Relaxed structures: Pnma BaCl2(100) on Pnma SrCaGe(100)

1 cell of BaCl2(100) on 1 of SrCaGe(100), with [010] along [010]; the film is strained by +4.6% and −3.3% in the plane and −0.4% along its normal. The learned potential PET-MAD placed the film on the substrate, for up to three pairs of terminations. DFT then relaxed up to 6 Å on each side of the interface, with the rest of the substrate held and the rest of the film rigid, and the same atoms of each slab alone.

The interface (10 Ba, 12 Ca, 20 Cl, 12 Ge and 12 Sr atoms), relaxed in r2SCAN+rVV10:
66
Lattice="4.9227 0 0 0 9.1155 0 0 0 56" pbc="T T F"
Sr 1.231 7.435 6.503
Ca 1.227 3.66 7.145
Ge 3.691 5.596 7.728
Ge 1.231 0.964 8.344
Ca 3.695 8.568 8.909
Sr 3.694 2.925 9.864
Sr 1.232 6.218 10.246
Ca 1.23 0.674 11.326
Ge 3.692 8.149 11.952
Ge 1.231 3.591 12.224
Ca 3.692 5.234 12.915
Sr 3.692 1.632 13.936
Sr 1.231 7.484 14.284
Ca 1.231 3.881 15.305
Ge 3.692 5.525 15.996
Ge 1.231 0.967 16.269
Ca 3.692 8.439 16.96
Sr 3.692 2.926 17.98
Sr 1.231 6.189 18.329
Ca 1.231 0.677 19.349
Ge 3.692 8.149 20.041
Ge 1.231 3.591 20.313
Ca 3.692 5.234 21.004
Sr 3.692 1.632 22.025
Sr 1.231 7.484 22.373
Ca 1.231 3.881 23.394
Ge 3.692 5.525 24.085
Ge 1.231 0.967 24.358
Ca 3.692 8.429 25.033
Sr 3.691 2.9 26.058
Sr 1.174 6.177 26.458
Ca 1.257 0.525 27.472
Ge 3.734 8.149 27.996
Ge 1.17 3.583 28.582
Ca 3.508 5.497 29.177
Sr 3.764 1.694 29.752
Cl 1.413 0.652 31.188
Cl 1.757 6.36 31.449
Ba 1.396 3.576 32.431
Ba 4.111 8.017 32.433
Cl 3.882 1.916 33.151
Cl 4.077 5.396 34.133
Cl 1.566 8.553 34.644
Cl 1.534 3.012 35.509
Ba 4.006 1.364 36.331
Ba 1.547 5.922 36.316
Cl 4.009 7.58 37.155
Cl 4.008 3.993 38.059
Cl 1.542 0.86 38.478
Cl 1.545 6.384 39.39
Ba 1.545 3.486 40.21
Ba 4.007 8.043 40.227
Cl 4.005 1.827 41.047
Cl 4.005 5.415 41.958
Cl 1.548 8.548 42.379
Cl 1.545 3.024 43.284
Ba 4.006 1.364 44.124
Ba 1.547 5.922 44.108
Cl 4.011 7.582 44.914
Cl 4.006 3.954 45.878
Cl 1.54 0.869 46.381
Cl 1.556 6.438 47.167
Ba 4.019 8.011 47.944
Ba 1.53 3.519 48.215
Cl 3.988 1.666 49.182
Cl 4.007 5.299 49.435

The strained slab of Pnma BaCl2(100) alone (10 Ba and 20 Cl atoms), relaxed in r2SCAN+rVV10:
30
Lattice="4.9227 0 0 0 9.1155 0 0 0 32" pbc="T T F"
Cl 1.548 0.731 6.784
Cl 1.583 6.219 7.02
Ba 4.039 8.079 7.993
Ba 1.535 3.452 8.277
Cl 4 1.871 9.057
Cl 4.021 5.416 9.82
Cl 1.533 8.496 10.341
Cl 1.548 3.017 11.305
Ba 4.002 1.356 12.112
Ba 1.543 5.914 12.097
Cl 4.005 7.572 12.936
Cl 4.003 3.985 13.84
Cl 1.538 0.852 14.259
Cl 1.541 6.376 15.172
Ba 1.54 3.478 15.992
Ba 4.003 8.035 16.009
Cl 4.001 1.819 16.828
Cl 4.001 5.407 17.739
Cl 1.544 8.541 18.161
Cl 1.541 3.016 19.065
Ba 4.002 1.356 19.905
Ba 1.543 5.914 19.89
Cl 4.006 7.574 20.695
Cl 4.001 3.946 21.659
Cl 1.536 0.861 22.163
Cl 1.552 6.43 22.948
Ba 4.014 8.003 23.726
Ba 1.526 3.511 23.997
Cl 3.984 1.659 24.963
Cl 4.003 5.291 25.216
